Relaxed structures: amorphous Ge28Sb26Si14Te32

A learned potential made each cell by melting and quenching, and DFT then relaxed it at 0 K.

A cell of the glass, with its volume free (Ge28Sb26Si14Te32), relaxed in r2SCAN+rVV10:
100
Lattice="14.5372 0 0 0 14.5372 0 0 0 14.5372" pbc="T T T"
Ge 4.415 3.142 0.12
Ge 10.914 10.728 0.177
Sb 3.466 11.754 0.344
Sb 12.115 0.224 0.542
Sb 14.293 7.454 0.609
Te 8.497 9.947 0.815
Ge 1.367 5.35 1.111
Si 1.483 9.461 1.137
Te 5.081 8.836 1.223
Sb 8.95 7.227 1.35
Te 6.25 4.426 1.473
Te 0.589 2.951 1.826
Te 9.94 13.723 1.949
Sb 3.177 1.824 2.124
Sb 12.132 9.886 2.431
Si 3.003 8.454 2.634
Ge 0.108 10.736 2.676
Te 0.45 13.353 2.658
Te 12.161 5.288 2.788
Ge 2.758 6.063 2.972
Sb 4.453 4.082 3.603
Sb 10.598 7.458 3.737
Sb 8.139 11.646 3.714
Sb 4.146 12.807 3.68
Te 9.34 2.516 3.896
Te 5.884 0.442 4.18
Sb 6.536 7.249 4.25
Ge 10.787 11.313 4.257
Sb 11.818 13.771 4.34
Ge 11.429 3.799 4.797
Si 3.061 9.406 4.801
Te 1.023 6.205 4.923
Ge 6.854 9.767 5.114
Te 13.496 2.28 5.24
Te 0.664 10.202 5.199
Sb 1.682 13.359 5.264
Si 4.745 10.931 5.391
Ge 9.717 0.441 5.482
Te 2.262 1.66 5.573
Sb 8.726 5.968 5.564
Ge 3.04 7.391 6.117
Sb 7.85 13.203 6.131
Ge 4.73 1.396 6.414
Ge 5.26 6.296 6.441
Te 11.472 10.063 6.468
Sb 6.332 3.778 6.632
Te 11.715 5.28 6.937
Te 13.097 13.315 7.197
Ge 14.324 4.37 7.272
Ge 7.854 9.789 7.335
Ge 12.587 1.271 7.538
Ge 9.543 11.534 7.498
Si 8.556 7.544 7.622
Si 4.471 11.587 7.652
Te 10.031 1.512 7.854
Te 2.817 4.465 8.103
Ge 4.626 14.018 8.098
Ge 2.338 7.072 8.401
Te 2.185 10.828 8.372
Ge 6.542 6.747 8.573
Te 14.293 7.002 8.805
Si 6.148 10.477 8.861
Te 10.474 7.325 9.277
Te 13.921 2.51 9.485
Sb 6.564 4.294 9.62
Te 6.723 14.452 9.647
Te 2.696 0.149 9.744
Te 13.166 10.602 9.859
Si 5.71 8.468 10.005
Ge 9.529 11.765 9.967
Si 7.125 12.049 10.339
Sb 9.843 4.136 10.365
Ge 4.03 5.04 10.391
Si 3.642 7.47 10.361
Ge 1.519 12.349 10.487
Sb 11.793 13.044 10.677
Ge 12.573 4.304 11.05
Sb 9.576 9.322 11.069
Ge 0.066 5.827 11.161
Te 9.847 1.435 11.483
Sb 2.026 3.93 11.755
Sb 3.506 10.949 12.094
Si 13.467 9.629 12.156
Ge 4.452 14.271 12.216
Si 2.772 8.406 12.313
Sb 7.028 8.664 12.295
Si 6.15 11.183 12.305
Te 5.639 2.112 12.617
Te 8.745 5.408 12.626
Ge 0.435 7.807 12.588
Ge 11.341 8.959 13.026
Te 13.086 3.279 13.376
Ge 11.828 12.689 13.39
Sb 4.557 6.994 13.646
Te 14.211 11.546 13.652
Si 2.945 4.925 13.953
Sb 11.042 6.476 13.994
Sb 10.486 2.364 14.051
Te 2.425 14.356 14.05
Te 6.244 12.705 14.309

A cell of the glass, with its volume free (Ge28Sb26Si14Te32), relaxed in r2SCAN+rVV10:
100
Lattice="14.3306 0 0 0 14.3306 0 0 0 14.3306" pbc="T T T"
Te 8.027 1.388 0.104
Ge 11.139 6.568 0.321
Te 3.873 7.805 0.334
Te 9.271 11.824 0.308
Ge 2.483 12.313 0.48
Te 12.487 10.301 0.716
Te 6.101 4.653 0.819
Si 4.344 1.096 0.938
Ge 3.403 5.236 0.966
Si 8.662 9.529 1.323
Si 5.83 13.611 1.331
Te 0.572 6.831 1.632
Ge 0.664 9.749 1.578
Ge 10.87 8.57 1.704
Te 10.453 4.648 1.863
Te 11.82 0.697 1.987
Sb 4.556 11.405 1.975
Ge 9.708 13.414 2.409
Te 0.743 12.714 2.466
Te 0.817 2.822 2.565
Ge 3.38 2.147 2.885
Ge 7.406 14.062 3.13
Sb 6.938 7.24 3.392
Te 8.009 2.283 3.566
Te 7.714 9.956 3.605
Sb 4.613 4.364 3.743
Ge 2.96 12.475 3.886
Sb 13.406 6.01 3.956
Te 2.969 8.613 4.051
Te 11.2 7.954 4.4
Te 10.994 12.322 4.44
Sb 11.331 2.447 4.487
Sb 9.207 5.847 4.725
Sb 3.02 0.548 4.974
Te 14.134 1.628 5.017
Si 6.192 2.872 5.264
Te 13.981 10.291 5.429
Si 6.953 13.523 5.436
Si 10.808 0.196 5.749
Sb 0.91 7.513 5.708
Te 2.523 4.792 5.778
Si 5.367 0.804 5.91
Sb 2.592 10.751 5.924
Te 5.754 7.087 6.005
Te 5.892 11.409 6.408
Ge 8.77 14.193 6.899
Ge 0.779 3.254 7.057
Ge 7.956 6.034 7.083
Te 10.875 3.965 7.213
Sb 8.967 9.707 7.151
Ge 7.171 3.69 7.265
Sb 13.251 5.314 7.499
Te 12.549 0.352 7.582
Te 2.053 13.534 7.94
Ge 13.055 10.29 7.952
Ge 9.52 12.175 8.122
Ge 5.506 0.643 8.283
Si 7.738 1.59 8.345
Sb 4.906 4.636 8.367
Sb 11.179 8.413 8.543
Si 1.879 1.683 8.68
Ge 11.913 12.358 8.699
Te 4.861 8.922 8.793
Ge 5.772 12.579 8.901
Si 7.414 8.918 9.156
Te 2.009 5.622 9.308
Te 0.826 9.621 9.349
Ge 4.111 2.326 9.374
Ge 7.98 6.633 9.511
Si 7.986 12.347 9.895
Sb 11.158 2.078 10.246
Ge 13.917 5.337 10.176
Ge 10.217 5.906 10.396
Ge 4.403 11.086 10.386
Sb 1.752 12.078 10.477
Te 0.363 1.211 10.646
Si 7.593 1.719 10.682
Sb 6.013 5.41 10.953
Ge 8.114 10.263 10.992
Sb 12.592 12.226 11.215
Si 13.282 3.254 11.276
Sb 10.769 9.607 11.346
Ge 5.377 2.3 11.572
Te 9.131 3.584 11.641
Sb 3.516 6.902 11.623
Ge 8.315 13.961 11.63
Te 13.748 7.362 11.866
Te 4.506 14.007 11.968
Sb 10.945 14.294 12.288
Sb 9.554 7.265 12.674
Sb 6.017 10.361 12.665
Te 2.685 4.464 12.788
Te 1.542 10.414 13.303
Ge 6.838 12.902 13.49
Sb 2.388 0.409 13.723
Sb 13.872 3.25 13.823
Si 5.809 2.453 14.036
Ge 13.383 5.881 13.991
Sb 7.134 7.936 14.236
Sb 11.047 2.568 14.304

A cell of the glass, with its volume free (Ge28Sb26Si14Te32), relaxed in r2SCAN+rVV10:
100
Lattice="14.449 0 0 0 14.449 0 0 0 14.449" pbc="T T T"
Ge 13.171 6.532 0.017
Te 2.006 4.296 0.134
Te 0.652 10.187 0.118
Ge 4.783 4.136 0.347
Sb 10.708 0.617 0.425
Ge 11.828 4.467 0.436
Ge 5.611 6.54 0.456
Ge 1.118 6.694 0.592
Ge 4.049 1.202 0.891
Te 13.058 2.182 0.935
Sb 11.615 8.505 1.027
Te 8.047 3.505 1.204
Te 4.925 10.473 1.175
Si 9.406 7.12 1.555
Te 9.684 11.829 1.647
Ge 2.309 11.579 1.718
Te 13.996 13.182 1.681
Si 10.011 4.904 1.988
Sb 6.039 14.246 2.201
Si 10.333 14.017 2.785
Si 5.603 6.824 2.867
Si 1.333 7.295 2.911
Te 2.553 1.747 3.024
Sb 6.963 2.209 3.643
Sb 7.891 8.006 3.55
Te 0.205 5.013 3.672
Te 3.598 8.253 3.725
Ge 12.188 8.288 3.715
Te 0.155 9.2 4.043
Ge 4.173 0 4.104
Sb 12.543 13.423 4.068
Te 7.266 11.927 4.172
Sb 4.988 4.707 4.297
Ge 10.548 4.699 4.325
Sb 13.354 1.748 4.409
Ge 9.095 0.75 4.48
Ge 12.521 6.059 4.795
Sb 10.475 10.152 4.773
Te 2.702 12.369 4.932
Ge 10.839 2.4 5.11
Ge 2.375 5.327 5.544
Sb 6.166 9.91 5.727
Sb 8.707 6.091 5.757
Te 5.599 0.927 6.11
Ge 7.93 13.691 6.233
Te 2.438 2.817 6.458
Si 9.817 8.361 6.516
Te 5.047 6.226 6.832
Ge 1.017 13.567 6.771
Ge 14.299 1.332 6.905
Te 13.959 11.417 7.05
Si 12.877 6.151 7.199
Sb 4.565 11.888 7.166
Te 9.997 11.755 7.387
Si 10.846 2.463 7.484
Te 0.901 6.528 7.61
Sb 8.07 9.777 7.937
Te 12.057 0.238 7.987
Te 11.912 8.384 7.993
Te 3.222 9.591 8.016
Sb 8.538 1.595 8.334
Ge 0.56 3.342 8.31
Sb 5.125 3.832 8.334
Ge 11.576 4.536 8.521
Ge 9.373 5.589 8.63
Si 1.31 11.054 8.804
Te 2.256 13.38 9.07
Ge 7.663 3.94 9.249
Te 5.701 0.575 9.745
Sb 6.792 12.44 9.869
Te 2.118 2.314 10.337
Te 5.852 7.267 10.418
Sb 9.016 7.662 10.445
Ge 12.017 1.054 10.534
Sb 3.597 4.846 10.624
Ge 9.581 0.812 10.674
Sb 12.729 3.657 10.983
Sb 1.388 7.934 11.067
Te 0.415 10.547 11.064
Sb 4.637 11.389 11.429
Si 7.431 4.008 11.626
Sb 13.175 6.827 11.757
Sb 8.926 12.938 11.776
Te 13.713 14.047 11.844
Te 11.366 8.909 11.95
Si 5.681 9.119 12.117
Ge 8.847 5.786 12.344
Te 5.01 1.208 12.428
Si 5.243 3.801 12.389
Ge 8.905 2.336 12.455
Ge 10.671 4.092 12.743
Sb 0.361 2.146 12.75
Te 7.949 9.456 13.255
Ge 2.139 8.318 13.597
Sb 7.712 0.266 13.765
Ge 5.37 12.482 13.814
Si 4.478 8.504 14.031
Si 7.911 7.045 14.196
Te 2.822 13.463 14.216
Sb 11.876 12.485 14.29

A cell of the glass, with its volume free (Ge28Sb26Si14Te32), relaxed in r2SCAN+rVV10:
100
Lattice="14.3709 0 0 0 14.3709 0 0 0 14.3709" pbc="T T T"
Ge 10.398 5.598 0.178
Si 2.061 6.427 0.17
Sb 10.235 8.262 0.451
Sb 7.2 9.411 0.734
Ge 0.291 7.953 0.787
Ge 1.547 13.63 0.862
Sb 12.695 4.528 1.142
Te 8.07 2.457 1.334
Te 13.182 11.381 1.493
Sb 6.814 12.134 1.503
Ge 11.957 14.302 1.744
Si 8.806 4.855 1.812
Te 6.602 6.075 1.828
Te 0.061 1.209 2.025
Sb 1.394 10.027 2.01
Te 2.549 5.098 2.32
Ge 13.299 6.799 2.411
Te 4.519 0.736 2.667
Ge 5.965 3.544 2.778
Ge 3.097 12.846 2.79
Sb 11.015 7.928 3.248
Ge 4.999 11.267 3.249
Te 9.708 12.341 3.268
Sb 4.03 8.786 3.483
Si 11.259 1.409 3.593
Ge 11.88 3.723 3.609
Ge 0.601 5.982 3.984
Te 7.997 8.846 3.954
Sb 8.651 0.97 4.076
Sb 9.803 5.34 4.171
Si 0.274 0.435 4.479
Sb 12.971 10.215 4.46
Ge 6.054 0.119 4.717
Si 1.931 13.185 4.847
Sb 3.449 3.162 4.991
Sb 5.911 7.106 5.075
Si 11.517 12.299 5.137
Si 12.418 0.114 5.18
Te 7.422 3.497 5.202
Ge 13.755 4.198 5.202
Ge 8.24 11.122 5.214
Si 6.044 12.131 5.209
Ge 0.91 11.139 5.513
Ge 0.968 2.392 5.67
Ge 2.625 9.352 5.667
Ge 1.512 7.199 5.92
Te 3.506 5.557 6.652
Ge 3.307 13.884 6.742
Sb 5.156 1.61 6.791
Te 8.845 0.021 6.908
Te 10.047 7.533 7.056
Si 4.761 12.001 7.14
Sb 9.974 11.851 7.215
Te 12.157 1.216 7.441
Sb 12.391 9.122 7.368
Si 13.283 5.069 7.469
Te 6.125 8.454 7.627
Si 4 9.822 7.573
Si 0.245 1.654 7.831
Ge 14.298 7.24 7.823
Te 0.054 11.617 7.952
Ge 11.15 5.655 8.472
Te 9.291 3.68 8.571
Sb 1.615 13.902 8.804
Te 14.364 3.7 9.312
Te 6.061 12.115 9.362
Sb 6.737 4.576 9.566
Ge 2.923 9.626 9.767
Te 3.568 2.018 9.941
Ge 0.826 7.978 10.1
Sb 7.848 14.326 10.072
Sb 2.711 5.885 10.18
Te 11.937 12.821 10.191
Sb 11.977 9.206 10.35
Te 9.233 9.81 10.595
Si 11.42 6.623 10.725
Sb 3.37 12.136 10.753
Sb 4.665 7.912 10.939
Ge 9.536 12.388 11.14
Te 10.198 2.701 11.239
Ge 5.647 2.694 11.367
Te 7.614 6.309 11.545
Ge 1.797 0.937 11.709
Sb 13.186 0.095 12.131
Ge 9.959 5.226 12.111
Te 13.493 6.339 12.172
Te 0.873 10.934 12.275
Te 6.727 10.218 12.468
Te 6.77 0.6 12.572
Ge 2.421 4.871 12.674
Te 0.615 3.01 12.938
Te 4.827 4.096 13.449
Sb 12.833 8.895 13.447
Sb 4.866 12.265 13.473
Sb 10.919 0.857 13.749
Te 9.677 12.671 13.733
Te 3.945 8.098 13.85
Si 14.177 12.688 13.816
Te 3.344 0.605 13.879
Ge 2.791 10.529 14.115

A cell of the glass, with its volume free (Ge28Sb26Si14Te32), relaxed in r2SCAN+rVV10:
100
Lattice="14.5292 0 0 0 14.5292 0 0 0 14.5292" pbc="T T T"
Si 13.804 1.254 0.386
Te 6.08 0.712 0.705
Sb 3.493 8.701 0.747
Te 4.556 4.888 0.78
Sb 13.307 7.85 0.77
Sb 10.538 3.947 0.939
Te 14.374 11.731 1.146
Si 6.358 11.338 1.373
Sb 1.435 4.85 1.63
Sb 5.793 7.352 1.889
Ge 10.178 10.376 1.872
Te 3.921 11.232 1.975
Ge 7.227 13.408 2.113
Si 9.551 14.013 2.066
Si 11.391 8.338 2.505
Te 13.246 4.893 2.802
Te 7.723 9.791 2.839
Te 13.507 1.128 2.905
Te 9.642 6.603 3.104
Ge 13.196 13.028 3.069
Sb 2.785 0.271 3.207
Te 9.12 1.707 3.238
Ge 2.273 2.942 3.386
Te 4.929 3.483 3.741
Te 1.919 7.405 3.706
Sb 10.676 12.307 3.655
Ge 4.445 7.514 4.296
Sb 7.363 14.326 4.587
Te 12.628 8.782 4.681
Sb 4.764 0.957 5.228
Te 14.442 12.123 5.168
Sb 5.411 11.752 5.331
Si 1.63 13.93 5.394
Te 13.397 4.214 5.5
Ge 4.769 5.398 5.543
Ge 1.302 3.288 5.66
Sb 10.906 6.673 5.758
Te 8.535 3.704 5.993
Ge 0.826 7.178 6.154
Ge 4.576 9.293 6.151
Sb 9.097 8.763 6.59
Si 6.715 5.154 6.949
Te 10.871 0.582 6.964
Te 2.671 5.096 7.109
Te 2.129 9.447 7.078
Sb 7.685 12.019 7.106
Sb 3.262 12.813 7.099
Sb 0.799 1.164 7.173
Te 11.897 11.216 7.819
Ge 7.469 7.194 7.91
Ge 8.833 1.856 8.027
Te 6.83 14.525 8.222
Sb 3.522 0.988 8.274
Si 5.656 8.696 8.263
Te 10.818 5.274 8.743
Ge 10.289 9.469 8.887
Ge 11.327 13.505 8.985
Te 6.039 4.11 9.138
Si 6.683 10.636 9.127
Te 14.023 7.668 9.391
Te 0.838 12.68 9.377
Te 0.291 3.732 9.533
Sb 3.723 7.688 9.674
Ge 11.477 7.518 9.905
Sb 8.227 5.764 10.138
Te 4.761 11.976 10.145
Ge 13.355 14.278 10.184
Ge 2.089 0.228 10.532
Ge 8.654 10.477 10.512
Sb 8.879 2.704 10.785
Sb 9.357 13.063 10.849
Ge 0.102 1.695 11.195
Ge 14.203 5.686 11.249
Sb 2.948 9.99 11.235
Ge 7.425 0.407 11.506
Te 11.612 2.283 11.578
Sb 5.742 7.123 11.694
Te 13.613 10.531 11.744
Te 4.193 2.968 11.853
Ge 13.018 13.011 12.275
Ge 11.162 7.434 12.386
Ge 5.572 13.266 12.541
Te 1.696 6.756 12.723
Ge 4.001 5.441 12.801
Si 8.54 9.938 12.88
Ge 4.801 9.299 13.033
Sb 2.685 13.736 12.983
Si 10.761 12.874 13.066
Si 12.167 9.35 13.425
Te 8.759 7.476 13.493
Ge 6.497 11.064 13.515
Si 8.091 1.09 13.733
Te 8.267 3.64 13.735
Sb 12.45 5.491 13.69
Sb 0.622 3.179 13.824
Si 10.401 10.778 14.011
Ge 0.094 13.707 13.975
Sb 3.096 1.808 14.206
Ge 11.603 1.846 14.192
Si 10.073 0.071 14.435

A cell of the glass, with its volume free (Ge28Sb26Si14Te32), relaxed in r2SCAN+rVV10:
100
Lattice="14.4931 0 0 0 14.4931 0 0 0 14.4931" pbc="T T T"
Te 6.742 11.81 0.029
Ge 2.82 5.235 0.45
Te 9.393 8.376 0.434
Ge 11.974 2.025 0.87
Sb 3.052 2.583 0.914
Si 13.641 3.823 1.049
Te 6.729 4.893 1.342
Te 9.48 2.244 1.442
Sb 2.514 12.785 1.454
Ge 9.776 12.282 1.815
Sb 2.355 9.93 1.969
Te 4.853 8.543 2.131
Si 6.552 10.45 2.126
Te 12.398 11.915 2.134
Sb 13.402 0.184 2.31
Te 6.338 0.771 2.422
Ge 8.875 9.97 2.412
Ge 5.183 3.1 2.536
Te 2.096 6.331 2.712
Te 10.711 5.834 2.839
Ge 0.1 4.515 3.207
Ge 4.429 13.684 3.245
Te 13.653 8.586 3.541
Ge 9.852 3.537 3.65
Te 1.617 2.435 3.792
Ge 5.856 11.801 3.935
Te 9.587 13.739 4.088
Te 0.996 12.432 4.428
Ge 12.075 10.494 4.457
Ge 9.848 9.384 4.605
Si 2.383 10.315 4.556
Sb 3.857 4.029 4.753
Te 6.368 7.254 4.806
Te 7.671 3.045 5.039
Te 11.749 2.321 5.131
Ge 10.205 6.958 5.139
Si 7.757 12.449 5.254
Sb 3.134 0.017 5.534
Si 0.805 8.797 5.458
Si 4.526 10.577 5.483
Ge 13.483 4.456 5.557
Te 1.842 6.552 6.144
Si 8.72 10.636 6.334
Te 4.895 2.083 6.521
Sb 8.143 5.904 6.524
Sb 13.709 13.831 6.626
Te 12.312 6.535 6.675
Ge 5.069 8.587 6.783
Ge 12.59 11.408 6.76
Ge 4.355 12.551 6.86
Sb 9.53 1.771 7.001
Te 6.773 13.608 7.302
Sb 0.648 3.256 7.411
Sb 14.16 9.398 7.691
Si 7.075 9.647 7.677
Si 10.416 11.104 7.926
Te 5.173 5.726 8.441
Ge 8.363 7.811 8.413
Te 10.148 4.035 8.613
Sb 2.472 9.445 8.57
Te 11.815 0.362 8.68
Sb 0.616 5.86 8.68
Ge 0.888 13.14 8.654
Te 10.762 8.753 8.865
Sb 3.265 12.112 9.255
Ge 13.681 2.079 9.4
Sb 6.682 11.106 9.816
Sb 9.286 12.561 9.843
Ge 2.984 5.669 9.96
Si 8.351 3.564 10.357
Si 6.65 5.19 10.441
Sb 1.012 0.481 10.55
Te 7.338 1.277 10.609
Si 7.899 7.137 10.64
Sb 3.304 3.15 10.796
Sb 13.818 12.599 10.76
Si 1.477 9.166 10.967
Te 13.466 8.733 11.256
Sb 12.962 3.683 11.354
Te 10.219 6.633 11.556
Ge 6.799 9.038 11.58
Ge 2.648 7.3 11.882
Ge 1.04 3.68 12.147
Ge 5.295 4.275 12.192
Ge 1.144 11.185 12.221
Sb 10.467 11.486 12.282
Te 9.395 4.176 12.636
Sb 12.005 1.042 12.868
Si 1.25 5.802 13.236
Ge 8.345 10.091 13.203
Te 3.393 11.973 13.23
Sb 6.689 2.256 13.251
Sb 4.71 8.453 13.26
Te 4.191 0.912 13.359
Te 14 9.804 13.795
Sb 9.712 13.729 13.978
Sb 14.398 14.348 14.041
Ge 5.017 5.865 14.054
Ge 0.671 2.416 14.226
Te 13.425 6.069 14.33
